Relaxed structures from a DFT study of one NH3 molecule in hydrogenated amorphous silicon carbide (SiC:H) with 42% H (modelled as Si40C44H60)

They can include metastable forms, forms that only their symmetry keeps from distorting, and reference structures, such as a clean host or a free molecule. Many lattices were held, and may come from another functional. Learned potentials proposed many of the starting structures, and made any amorphous part.

A cell of the film with one added NH3 (44 C, 63 H, 1 N and 40 Si atoms), relaxed in r2SCAN+rVV10:
148
Lattice="10.943 0.0954 0.0464 0.0958 11.2304 -0.11 0.0471 -0.1086 11.5707" pbc="T T T"
H 4.728 2.084 0.001
Si 9.619 3.123 0.025
Si 8.382 5.749 0.046
H 0.738 7.319 0.021
H 7.893 10.906 -0.041
C 7.88 3.954 0.06
H 7.124 7.879 0.068
H 3.067 1.063 0.17
C 6.864 6.822 0.218
H 5.608 11.005 0.235
Si 4.016 4.333 0.376
H 10.083 9.678 0.385
C 10.861 10.431 0.553
Si 1.588 9.51 0.699
Si 3.063 6.862 0.842
C 1.388 7.665 0.83
H 2.777 3.822 1.037
H 10.584 5.957 1.099
C 4.481 8.053 1.163
C 7.009 1.783 1.496
C 9.565 5.912 1.497
H 8.047 9.086 1.455
H 10.616 10.986 1.468
H 6.069 1.226 1.618
Si 6.919 3.701 1.679
C 5.335 4.804 1.67
Si 5.816 6.73 1.736
H 0.347 2.866 1.788
C 10.191 2.97 1.808
H 0.909 7.388 1.772
H 8.242 10.626 1.877
H 2.99 5.926 2
H 9.39 6.868 1.992
H 2.9 11.172 1.96
N 7.91 9.733 2.234
C 2.507 10.171 2.183
H 7.63 1.445 2.341
H 9.852 2.062 2.322
H 6.896 9.833 2.332
H 4.855 4.508 2.611
Si 3.861 8.976 2.647
Si 9.551 4.497 2.725
H 10.274 8.471 2.772
H 1.838 10.285 3.045
H 7.657 7.604 3.056
C 7.783 4.209 3.306
H 4.669 1.073 3.389
C 6.701 7.166 3.382
H 3.162 7.855 3.375
H 9.356 0.144 3.835
C 10.461 8.156 3.799
H 7.82 3.303 3.939
H 10.483 4.778 3.856
H 10.261 7.09 3.904
C 5.002 9.659 3.914
H 4.622 5.557 4.002
H 0.59 8.205 3.96
H 0.178 10.841 3.988
H 2.161 1.406 4.129
H 5.326 2.73 4.323
H 7.539 0.384 4.406
Si 7.013 5.622 4.366
Si 5.109 0.201 4.507
C 10.128 10.999 4.497
Si 6.221 8.49 4.687
C 5.19 5.345 4.918
Si 9.598 9.282 4.992
H 2.661 3.675 5.081
C 6.8 0.599 5.186
H 9.246 5.789 5.234
H 2.478 9.02 5.286
H 6.883 1.661 5.427
H 2.914 6.633 5.383
Si 4.976 3.599 5.465
C 7.779 9.112 5.524
Si 3.885 9.487 5.46
Si 2.508 1.382 5.582
H 9.833 2.272 5.609
H 0.995 5.761 5.849
C 8.292 5.943 5.759
C 3.843 0.119 5.91
C 3.138 3.163 5.947
Si 10.16 0.896 6.079
H 0.291 4.168 6.089
Si 4.221 6.462 6.085
H 1.328 10.822 6.109
C 5.007 8.142 6.231
C 1.053 0.645 6.519
Si 7.42 10.729 6.517
C 0.818 4.983 6.6
Si 8.42 7.712 6.641
H 0.109 8.011 6.712
C 10.108 8.658 6.718
C 6.266 3.647 6.826
Si 7.938 4.548 7.054
H 6.501 2.644 7.192
Si 2.42 4.314 7.317
H 10.001 3.084 7.39
H 0.145 5.384 7.366
C 8.954 0.278 7.455
H 5.306 1.617 7.507
Si 4.528 0.387 7.597
C 3.814 5.553 7.678
C 5.983 10.385 7.821
C 9.112 3.294 7.993
H 1.372 7.097 8
Si 5.741 8.484 7.953
H 2.814 9.42 8.046
Si 9.933 9.978 8.095
Si 5.131 4.296 8.189
Si 1.378 0.637 8.346
C 7.468 7.755 8.27
Si 8.685 1.627 8.845
H 0.538 1.751 8.822
H 9.517 3.903 8.809
Si 7.73 5.959 8.814
C 3.226 0.856 8.934
C 1.686 7.308 9.026
C 0.523 10.418 9.018
C 2.154 3.678 9.078
Si 3.409 6.563 9.229
Si 1.887 9.154 9.213
Si 3.741 2.699 9.342
H 1.228 3.148 9.27
Si 8.197 9.149 9.419
C 6.277 4.928 9.498
C 4.85 7.766 9.496
Si 6.561 10.9 9.508
H 2.111 4.581 9.697
H 10.012 5.35 9.743
H 0.955 6.839 9.689
C 7.035 1.498 9.767
H 9.623 7.053 9.946
C 9.202 6.045 9.975
Si 6.538 3.278 10.399
Si 5.571 6.298 10.507
Si 3.466 0.037 10.635
C 9.547 1.435 10.608
Si 10.942 0.234 10.778
H 8.636 8.657 10.752
C 2.734 9.608 10.78
C 5.289 10.557 10.829
C 4.773 2.867 10.939
H 1.213 0.966 10.994
H 10.649 3.948 10.989
C 3.784 5.786 10.956
Si 4.474 8.868 11.003
Si 7.878 1.026 11.414

A cell of the film with one added NH3 (44 C, 63 H, 1 N and 40 Si atoms), relaxed in r2SCAN+rVV10:
148
Lattice="10.943 0.0954 0.0464 0.0958 11.2304 -0.11 0.0471 -0.1086 11.5707" pbc="T T T"
H 4.724 2.109 0.011
H 0.736 7.325 0.009
Si 9.595 3.109 0.052
C 7.869 3.954 0.073
Si 8.381 5.746 0.056
H 7.161 7.894 0.117
H 7.903 10.873 0.092
H 3.07 1.078 0.169
C 6.877 6.837 0.22
H 5.607 11.012 0.23
Si 4.025 4.364 0.334
H 10.068 9.684 0.406
C 10.857 10.427 0.562
Si 1.587 9.515 0.697
Si 3.078 6.892 0.804
C 1.391 7.667 0.816
H 2.751 3.844 0.924
H 10.586 5.91 1.126
C 4.487 8.077 1.143
C 6.968 1.782 1.501
C 9.562 5.892 1.514
H 10.615 10.997 1.469
H 6.016 1.24 1.589
Si 6.881 3.698 1.679
C 5.311 4.82 1.658
Si 5.81 6.747 1.722
H 0.297 2.824 1.828
C 10.142 2.95 1.848
H 0.917 7.381 1.758
H 3.045 5.962 1.952
H 9.399 6.857 1.993
H 2.895 11.181 1.952
C 2.507 10.179 2.179
H 9.782 2.043 2.349
H 7.558 1.408 2.353
H 2.274 4.176 2.579
H 4.818 4.53 2.595
Si 3.873 8.993 2.633
Si 9.483 4.482 2.744
H 10.196 8.502 2.739
H 7.656 7.622 3.016
H 1.844 10.292 3.046
C 7.723 4.21 3.305
H 4.66 1.091 3.392
C 6.7 7.193 3.366
H 3.174 7.862 3.353
N 1.963 4.427 3.516
H 1.67 5.403 3.48
H 1.123 3.882 3.702
H 9.344 0.157 3.835
C 10.425 8.192 3.763
H 7.754 3.31 3.946
H 10.323 4.766 3.936
H 10.235 7.124 3.876
H 0.562 8.254 3.866
C 5 9.674 3.908
H 4.592 5.534 4.008
H 0.174 10.871 3.976
H 2.179 1.456 4.155
H 5.309 2.74 4.341
H 7.536 0.429 4.403
Si 6.991 5.639 4.361
Si 5.106 0.214 4.502
C 10.127 11.018 4.494
Si 6.218 8.51 4.676
C 5.178 5.353 4.919
Si 9.618 9.302 5.011
H 2.73 3.677 5.143
C 6.796 0.62 5.187
H 9.231 5.807 5.216
H 2.482 9.025 5.283
H 6.864 1.681 5.439
H 2.905 6.666 5.399
Si 4.976 3.607 5.489
C 7.788 9.133 5.501
Si 3.888 9.497 5.455
Si 2.527 1.406 5.609
H 9.838 2.293 5.612
C 8.282 5.955 5.75
C 3.848 0.122 5.913
H 1.003 5.773 5.888
C 3.176 3.148 6.027
Si 10.164 0.917 6.082
H 0.302 4.172 6.105
Si 4.218 6.475 6.081
H 1.331 10.837 6.109
C 5.017 8.152 6.223
C 1.056 0.659 6.521
Si 7.424 10.748 6.511
C 0.829 4.982 6.626
Si 8.419 7.722 6.627
H 0.114 8.013 6.716
C 10.115 8.663 6.716
C 6.285 3.661 6.832
Si 7.951 4.557 7.056
H 6.516 2.658 7.202
Si 2.436 4.314 7.341
H 10.015 3.087 7.422
H 0.156 5.368 7.399
C 8.959 0.289 7.454
H 5.317 1.626 7.514
Si 4.533 0.398 7.596
C 3.826 5.567 7.678
C 5.994 10.396 7.815
Si 5.752 8.497 7.943
C 9.118 3.297 8.013
H 1.391 7.117 7.983
H 2.818 9.443 8.043
Si 9.936 9.989 8.096
Si 5.144 4.31 8.19
Si 1.379 0.652 8.35
C 7.481 7.766 8.26
H 0.541 1.767 8.829
H 9.514 3.908 8.832
Si 7.751 5.97 8.815
C 3.229 0.87 8.932
Si 8.688 1.625 8.864
C 1.7 7.326 9.012
C 0.524 10.43 9.019
C 2.165 3.697 9.107
Si 3.426 6.587 9.211
Si 1.892 9.17 9.209
Si 3.751 2.711 9.34
H 1.24 3.163 9.296
Si 8.205 9.158 9.418
C 6.295 4.939 9.499
C 4.865 7.789 9.483
Si 6.562 10.909 9.504
H 2.126 4.594 9.733
H 0.971 6.846 9.67
C 7.043 1.488 9.788
H 10.026 5.356 9.757
C 9.214 6.047 9.991
H 9.634 7.057 9.978
Si 6.548 3.28 10.402
Si 5.594 6.324 10.493
Si 3.467 0.052 10.632
C 9.534 1.419 10.635
H 8.647 8.657 10.742
Si 10.939 0.23 10.789
C 2.735 9.621 10.778
C 5.289 10.573 10.821
C 4.782 2.878 10.931
C 3.803 5.814 10.927
H 1.209 0.965 11.007
H 10.641 3.926 11.028
Si 4.483 8.887 10.992
Si 7.867 0.986 11.454

A cell of the film with one added NH3 (44 C, 63 H, 1 N and 40 Si atoms), relaxed in r2SCAN+rVV10:
148
Lattice="10.943 0.0954 0.0464 0.0958 11.2304 -0.11 0.0471 -0.1086 11.5707" pbc="T T T"
H 4.737 2.059 0.002
C 7.904 3.994 0.039
Si 8.354 5.803 0.011
H 0.721 7.259 -0.024
H 7.082 7.911 0.086
H 7.876 10.887 0.108
H 5.59 11.04 0.137
H 3.079 1.015 0.232
C 6.824 6.851 0.217
H 9.991 9.638 0.333
Si 4.024 4.316 0.4
C 10.778 10.373 0.532
Si 1.504 9.457 0.688
Si 3.027 6.826 0.836
C 1.344 7.61 0.802
H 10.564 6.013 0.961
H 2.802 3.791 1.081
C 4.414 8.04 1.195
C 9.569 6.021 1.413
H 0.522 3.408 1.534
H 10.517 10.915 1.452
C 7.502 1.903 1.607
C 10.406 3.222 1.698
Si 7.005 3.763 1.697
C 5.358 4.794 1.685
Si 5.789 6.749 1.744
H 0.849 7.328 1.734
H 9.433 7.015 1.838
H 6.244 10.78 1.85
H 5.533 1.087 1.894
H 8.518 2.162 1.934
H 4.623 11.04 1.905
H 2.958 5.882 1.989
H 2.668 11.131 2.064
C 2.352 10.091 2.219
N 5.426 0.172 2.327
H 10.416 2.276 2.255
H 7.239 1.191 2.384
H 4.889 4.492 2.629
Si 9.62 4.653 2.675
H 10.122 8.604 2.723
Si 3.702 8.886 2.7
H 7.602 7.719 3.033
H 1.651 10.122 3.062
C 7.865 4.326 3.292
C 6.668 7.241 3.381
H 2.961 7.757 3.356
C 10.32 8.253 3.74
H 4.136 1.247 3.817
H 10.549 4.969 3.799
H 10.082 7.193 3.817
H 9.257 0.237 3.857
H 7.923 3.423 3.929
H 0.46 8.254 3.865
H 4.642 5.585 4.003
C 4.771 9.587 4
H 11.028 11.02 4.029
H 2.014 1.343 4.188
H 5.401 2.805 4.252
H 7.384 0.395 4.382
Si 7.039 5.692 4.358
Si 4.931 0.169 4.456
C 10.041 11.072 4.505
Si 6.107 8.514 4.719
C 5.217 5.368 4.913
H 2.665 3.632 5.04
Si 9.527 9.35 5.004
C 6.638 0.584 5.162
H 9.255 5.837 5.263
H 6.706 1.65 5.387
Si 4.998 3.607 5.427
H 2.925 6.586 5.373
H 2.356 8.913 5.463
C 7.701 9.15 5.507
Si 2.459 1.346 5.612
H 9.737 2.332 5.637
Si 3.753 9.44 5.576
H 1 5.722 5.816
C 8.289 5.98 5.77
C 3.158 3.134 5.905
C 3.723 0.041 6.005
Si 10.082 0.959 6.101
H 0.291 4.131 6.066
Si 4.221 6.442 6.098
H 1.221 10.881 6.162
C 4.962 8.126 6.287
Si 7.322 10.758 6.507
C 0.964 0.71 6.568
C 0.824 4.947 6.571
Si 8.367 7.749 6.633
H 10.992 8.141 6.728
C 10.05 8.698 6.7
C 6.259 3.639 6.817
Si 7.918 4.56 7.051
H 6.498 2.63 7.165
Si 2.429 4.281 7.284
H 0.157 5.353 7.34
C 8.88 0.303 7.456
H 5.229 1.608 7.504
H 9.998 3.121 7.468
Si 4.457 0.369 7.626
C 3.805 5.525 7.677
C 5.939 10.391 7.834
C 9.078 3.313 8.031
H 1.376 7.098 7.966
Si 5.7 8.488 7.981
H 2.804 9.42 8.074
Si 9.883 10.004 8.089
Si 5.124 4.274 8.19
C 7.43 7.777 8.268
Si 1.33 0.654 8.382
Si 7.692 5.978 8.797
Si 8.658 1.63 8.867
H 0.497 1.74 8.928
H 9.44 3.927 8.863
C 3.176 0.863 8.974
C 1.664 7.293 9.005
C 0.488 10.407 9.016
C 2.147 3.666 9.054
H 1.225 3.127 9.238
Si 3.384 6.536 9.226
Si 1.855 9.142 9.213
Si 3.729 2.693 9.359
Si 8.166 9.162 9.422
C 6.26 4.926 9.502
C 4.809 7.752 9.512
Si 6.529 10.906 9.504
H 2.069 4.583 9.648
H 0.912 6.815 9.638
H 9.981 5.397 9.719
C 7.036 1.483 9.837
C 9.17 6.092 9.938
H 9.586 7.101 9.899
Si 6.541 3.281 10.419
Si 5.543 6.293 10.51
Si 3.417 0.019 10.647
C 9.559 1.431 10.617
H 8.602 8.661 10.747
Si 10.922 0.202 10.786
H 10.624 3.959 10.769
C 2.681 9.592 10.799
C 5.24 10.532 10.781
C 4.775 2.856 10.958
C 3.764 5.756 10.961
Si 4.423 8.852 11.018
H 1.21 0.893 11.052
Si 7.941 0.999 11.466
Si 9.709 3.073 11.523

A cell of the film with one added NH3 (44 C, 63 H, 1 N and 40 Si atoms), relaxed in r2SCAN+rVV10:
148
Lattice="11.4474 0.0899 0.2457 0.0923 10.924 -0.1013 0.2457 -0.1011 11.2469" pbc="T T T"
C 1.938 2.478 0.168
Si 3.076 0.963 0.253
H 6.29 9.404 0.355
H 2.831 9.476 0.365
C 2.173 10.356 0.404
C 3.392 5.406 0.491
H 5.391 0.537 0.978
C 10.599 2.046 1.041
H 7.36 2.734 1.04
C 9.496 5.038 0.997
Si 5.165 5.871 0.966
C 8.628 8.077 0.959
Si 10.483 8.661 0.97
H 10.503 5.431 1.196
H 4.892 7.298 1.217
H 11.299 7.485 1.386
Si 9.553 0.543 1.52
C 4.502 0.933 1.484
H 2.909 5.389 1.482
Si 0.753 2.488 1.676
H 5.357 3.671 1.789
H 4.765 1.897 1.922
H 9.041 4.843 1.981
Si 1.225 10.35 2.001
H 7.095 9.986 2.143
C 10.809 10.106 2.144
H 2.037 8.057 2.218
H 4.285 0.245 2.311
H 0.707 3.817 2.344
C 5.588 4.61 2.318
H 7.257 1.065 2.372
H 6.675 4.583 2.475
H 5.465 8.109 2.612
Si 7.724 8.75 2.641
C 8.259 1.136 2.809
H 6.471 6.697 2.793
C 1.328 1.145 2.854
H 8.483 2.204 2.914
C 2.137 8.941 2.864
H 3.205 9.197 2.875
H 2.381 1.377 3.067
C 6.286 7.693 3.198
H 10.736 7.894 3.512
H 8.616 6.181 3.616
H 3.351 5.117 3.726
H 0.798 1.242 3.806
Si 10.46 9.311 3.834
H 1.858 8.646 3.873
H 4.413 2.014 3.975
H 7.874 3.54 4.042
Si 4.709 4.539 3.973
H 10.589 4.376 4.109
H 0.789 6.85 4.056
C 8.659 9.389 4.181
H 5.231 9.833 4.548
H 2.381 0.1 4.585
Si 8.274 0.424 4.562
H 10.555 1.5 4.569
C 4.564 2.802 4.719
C 8.74 6.267 4.705
Si 5.577 7.382 4.911
C 0.41 6.52 5.022
H 4.162 7.87 4.984
C 7.701 3.516 5.123
H 0.905 9.912 5.123
Si 10.436 5.437 5.157
C 5.581 5.575 5.265
H 3.211 9.847 5.347
N 2.973 10.838 5.348
C 9.831 1.365 5.377
H 1.93 2.304 5.421
H 1.197 5.947 5.517
Si 8.429 7.962 5.461
C 11.326 9.656 5.51
Si 7.403 5.279 5.583
Si 6.156 2.524 5.654
C 6.749 0.734 5.765
H 2.695 5.177 5.76
Si 5.891 9.994 5.872
Si 3.194 2.745 6.064
Si 9.209 3.012 6.114
H 2.219 0.063 6.208
C 6.683 8.218 6.153
H 8.201 9.961 6.272
Si 11.344 8.004 6.436
Si 10.305 0.022 6.617
C 3.076 4.539 6.559
C 10.261 4.554 6.812
Si 4.826 5.002 6.913
C 9.576 7.733 6.971
C 8.741 10.4 7.097
H 0.855 2.755 7.306
C 5.763 3.381 7.338
H 4.295 8.927 7.344
C 4.855 9.866 7.406
Si 7.545 0.916 7.474
H 2.465 4.685 7.45
C 7.624 5.666 7.464
H 1.676 6.891 7.495
H 4.136 10.666 7.535
C 8.483 2.521 7.684
C 0.959 7.69 7.719
C 3.404 1.913 7.793
Si 9.375 6.039 7.784
Si 6.596 7.261 7.848
H 2.9 0.953 7.913
H 1.563 8.586 7.92
H 4.034 7.056 8.028
Si 11.46 3.914 8.129
H 0.41 0.641 8.244
Si 7.317 3.943 8.151
C 4.929 6.432 8.153
Si 8.89 8.973 8.199
H 0.846 4.962 8.32
C 10.824 0.399 8.375
H 2.78 2.6 8.39
Si 5.099 2.197 8.639
Si 9.696 1.836 8.89
H 2.09 10.117 8.946
C 6.464 0.799 9.014
Si 5.912 9.945 8.953
C 7.291 8.596 9.12
H 4.873 6.035 9.176
H 2.704 4.259 9.479
C 9.928 6.321 9.634
Si 11.584 7.393 9.627
Si 10.205 10.082 9.641
C 10.849 3.035 9.752
H 10.422 5.364 9.88
H 3.882 0.717 10.137
H 1.103 6.46 10.147
H 5.003 9.663 10.092
H 6.622 6.368 10.215
Si 1.304 10.265 10.203
Si 7.97 1.161 10.252
C 5.049 3.102 10.302
Si 6.798 3.947 10.377
Si 0.568 1.731 10.511
C 11.427 9.028 10.535
Si 3.327 3.771 10.736
H 5.243 2.297 11.022
C 6.923 5.708 11.042
Si 7.87 9.073 10.996
C 8.952 10.668 11.021
H 3.177 6.151 11.211
C 7.967 2.757 11.256
Si 8.779 6.271 11.321
Si 9.819 3.272 11.394

A cell of the film with one added NH3 (44 C, 63 H, 1 N and 40 Si atoms), relaxed in r2SCAN+rVV10:
148
Lattice="11.4474 0.0899 0.2457 0.0923 10.924 -0.1013 0.2457 -0.1011 11.2469" pbc="T T T"
C 1.907 2.477 0.116
Si 3.054 0.988 0.229
H 6.282 9.377 0.362
C 2.165 10.391 0.428
H 2.883 9.567 0.457
C 3.402 5.156 0.746
H 2.696 5.984 0.658
H 5.391 0.624 0.951
C 10.585 2.052 1.032
H 7.356 2.737 1.023
C 9.483 5.041 0.978
Si 5.163 5.809 1.021
C 8.63 8.075 0.956
Si 10.488 8.666 0.979
H 10.49 5.442 1.161
H 4.819 7.223 1.255
H 11.311 7.498 1.411
Si 9.548 0.55 1.52
C 4.487 0.99 1.454
Si 0.745 2.513 1.649
H 3.181 4.712 1.727
H 5.577 3.641 1.822
H 4.715 1.964 1.892
H 9.047 4.845 1.97
Si 1.225 10.402 2.029
H 7.125 10.003 2.133
C 10.813 10.12 2.148
H 4.287 0.296 2.279
H 0.699 3.865 2.27
H 7.252 1.077 2.374
C 5.714 4.592 2.358
H 2.107 8.118 2.353
H 6.79 4.659 2.555
H 5.468 8.159 2.587
Si 7.741 8.761 2.633
C 8.255 1.142 2.809
H 6.464 6.737 2.751
C 1.319 1.198 2.859
H 8.485 2.208 2.915
C 2.179 9.048 2.934
H 3.236 9.347 2.913
H 2.378 1.388 3.086
C 6.281 7.725 3.174
H 10.769 7.915 3.528
H 8.628 6.192 3.601
H 3.413 5.094 3.697
H 0.797 1.295 3.814
Si 10.486 9.33 3.844
H 4.452 2.002 3.938
H 7.894 3.532 4.031
Si 4.761 4.512 3.964
H 1.939 8.806 3.967
H 10.605 4.39 4.101
H 0.81 6.871 4.067
C 8.678 9.394 4.177
Si 8.276 0.422 4.559
H 10.556 1.49 4.571
H 5.044 9.913 4.614
C 4.587 2.775 4.702
C 8.745 6.276 4.691
Si 5.562 7.374 4.879
H 4.146 7.844 4.949
C 0.418 6.534 5.026
C 7.714 3.514 5.111
Si 10.445 5.449 5.15
C 5.597 5.568 5.244
H 0.936 9.972 5.173
C 9.829 1.363 5.378
H 1.996 2.145 5.396
Si 8.425 7.974 5.447
H 1.199 5.963 5.53
C 11.36 9.68 5.53
Si 6.176 2.515 5.642
Si 7.414 5.279 5.564
H 2.696 5.151 5.701
C 6.742 0.722 5.757
Si 5.844 10.002 5.874
Si 3.207 2.726 6.033
Si 9.215 3.014 6.109
C 6.66 8.23 6.119
H 8.188 9.957 6.272
Si 11.348 8.014 6.446
C 3.069 4.517 6.507
Si 10.303 0.024 6.624
C 10.261 4.56 6.803
Si 4.829 4.985 6.872
C 9.568 7.741 6.957
C 8.736 10.396 7.092
H 0.844 2.748 7.285
C 5.762 3.374 7.314
H 4.29 8.9 7.341
H 2.45 4.666 7.392
C 7.619 5.67 7.437
C 4.816 9.858 7.415
Si 7.545 0.913 7.463
H 1.64 6.856 7.513
H 4.058 10.619 7.556
C 8.478 2.523 7.673
C 0.933 7.664 7.739
H 2.892 0.931 7.838
C 3.414 1.885 7.752
Si 9.363 6.044 7.768
Si 6.588 7.262 7.815
H 4.038 7.036 7.962
H 1.558 8.536 7.971
Si 7.311 3.949 8.133
Si 11.454 3.907 8.123
C 4.929 6.413 8.099
H 0.402 0.624 8.243
Si 8.884 8.972 8.198
H 2.769 2.567 8.335
H 0.855 4.942 8.318
C 10.812 0.395 8.38
Si 5.098 2.187 8.613
Si 9.687 1.834 8.883
Si 5.905 9.958 8.942
H 2.067 10.143 8.925
C 6.462 0.802 8.995
H 4.884 6.011 9.119
C 7.271 8.595 9.105
H 2.728 4.403 9.53
C 9.875 6.32 9.618
Si 11.54 7.372 9.635
Si 10.203 10.079 9.646
C 10.838 3.03 9.74
H 3.048 6.757 9.819
H 10.371 5.363 9.859
H 3.862 0.713 10.116
H 5.035 9.723 10.12
Si 7.963 1.16 10.242
H 0.952 6.36 10.183
H 6.57 6.377 10.231
N 3.045 7.714 10.165
Si 1.322 10.22 10.205
C 5.035 3.099 10.264
H 4.016 8.006 10.282
Si 6.782 3.951 10.356
Si 0.544 1.7 10.496
C 11.418 9.014 10.539
Si 3.319 3.753 10.735
H 5.231 2.3 10.99
C 6.884 5.706 11.044
Si 7.864 9.071 10.994
C 8.94 10.669 11.018
H 2.631 7.668 11.094
C 7.954 2.762 11.236
Si 8.753 6.269 11.311
Si 9.809 3.274 11.378

A cell of the film with one added NH3 (44 C, 63 H, 1 N and 40 Si atoms), relaxed in r2SCAN+rVV10:
148
Lattice="11.4474 0.0899 0.2457 0.0923 10.924 -0.1013 0.2457 -0.1011 11.2469" pbc="T T T"
C 1.923 2.479 0.204
Si 3.056 0.951 0.268
C 3.479 5.395 0.424
H 6.254 9.415 0.357
H 2.824 9.457 0.369
C 2.164 10.335 0.42
Si 5.224 5.865 0.926
H 5.381 0.518 0.956
C 10.584 2.02 1.038
H 7.339 2.723 1.031
C 9.475 5.023 0.996
C 8.595 8.078 0.951
Si 10.44 8.683 0.966
H 10.485 5.399 1.193
H 1.113 5.782 1.224
H 4.937 7.284 1.192
H 11.219 7.497 1.328
H 3.062 5.423 1.435
Si 9.542 0.529 1.528
C 4.504 0.933 1.47
Si 0.725 2.427 1.715
H 5.426 3.665 1.762
H 4.781 1.908 1.876
H 9.018 4.836 1.981
Si 1.241 10.321 2.034
N 1.144 6.053 2.205
H 7.099 9.995 2.153
C 10.807 10.095 2.16
H 4.296 0.267 2.315
C 5.638 4.608 2.29
H 7.251 1.069 2.38
H 0.584 3.697 2.442
H 6.724 4.592 2.461
H 0.178 6.163 2.505
H 2.115 8.046 2.479
H 5.453 8.127 2.606
Si 7.721 8.752 2.642
H 1.507 5.255 2.722
C 8.253 1.132 2.815
H 6.457 6.714 2.786
C 1.322 1.099 2.879
H 8.488 2.199 2.919
H 3.263 9.341 2.877
C 2.214 9.025 2.969
H 2.377 1.31 3.102
C 6.272 7.708 3.194
H 8.632 6.193 3.625
H 10.775 7.893 3.563
H 3.389 5.096 3.68
H 0.802 1.162 3.838
H 4.452 2.009 3.922
Si 4.745 4.526 3.938
Si 10.482 9.312 3.857
H 7.894 3.546 4.037
H 2.02 8.879 4.029
H 10.631 4.425 4.131
H 0.903 6.908 4.223
C 8.672 9.383 4.186
Si 8.274 0.418 4.565
H 10.555 1.494 4.579
H 5.059 9.901 4.601
C 4.588 2.786 4.681
C 8.746 6.279 4.715
Si 5.554 7.375 4.897
H 4.141 7.848 4.974
C 7.711 3.519 5.117
C 0.421 6.543 5.127
Si 10.447 5.468 5.193
C 5.588 5.565 5.245
H 0.926 9.963 5.184
C 9.825 1.366 5.384
H 1.995 2.152 5.38
Si 8.419 7.973 5.468
C 11.348 9.679 5.545
Si 6.169 2.52 5.637
Si 7.408 5.281 5.579
H 2.695 5.151 5.69
H 1.155 5.958 5.684
C 6.736 0.724 5.758
Si 5.841 10.001 5.871
Si 3.208 2.727 6.018
Si 9.208 3.013 6.118
C 6.655 8.227 6.136
H 8.185 9.96 6.27
C 3.06 4.516 6.499
Si 11.339 8.037 6.496
Si 10.295 0.028 6.632
C 10.251 4.558 6.828
Si 4.813 4.987 6.881
C 9.56 7.745 6.989
C 8.727 10.396 7.094
H 0.847 2.759 7.303
C 5.753 3.373 7.315
H 4.285 8.891 7.314
H 2.434 4.662 7.379
C 4.802 9.852 7.4
Si 7.533 0.909 7.467
C 7.611 5.671 7.462
H 1.677 6.93 7.531
H 4.038 10.607 7.538
C 3.416 1.873 7.732
C 8.471 2.517 7.679
H 2.893 0.919 7.808
Si 9.362 6.047 7.796
Si 6.566 7.261 7.835
C 0.957 7.72 7.772
H 4.003 7.033 8.011
H 1.554 8.617 7.983
Si 7.303 3.939 8.136
Si 11.453 3.915 8.14
C 4.901 6.413 8.128
Si 8.857 8.978 8.208
H 0.393 0.628 8.252
H 2.768 2.552 8.315
H 0.851 4.958 8.325
C 10.803 0.399 8.389
Si 5.093 2.177 8.61
Si 9.682 1.836 8.895
Si 5.872 9.945 8.944
C 6.449 0.787 8.998
H 2.079 10.119 8.966
H 4.853 6.009 9.148
C 7.25 8.596 9.114
H 2.694 4.209 9.472
C 9.928 6.325 9.643
Si 10.178 10.085 9.644
Si 11.574 7.405 9.66
C 10.84 3.033 9.758
H 10.421 5.366 9.882
H 3.833 0.723 10.136
H 4.971 9.677 10.092
Si 7.953 1.149 10.249
H 6.642 6.351 10.179
H 1.089 6.473 10.194
Si 1.293 10.267 10.221
C 5.047 3.068 10.277
Si 6.796 3.927 10.357
Si 0.563 1.729 10.521
C 11.401 9.048 10.543
Si 3.338 3.744 10.729
H 5.249 2.252 10.981
C 6.952 5.693 11.002
Si 7.831 9.073 10.997
C 8.925 10.66 11.026
C 7.955 2.742 11.249
H 3.263 6.15 11.162
Si 8.781 6.267 11.311
Si 9.805 3.254 11.4
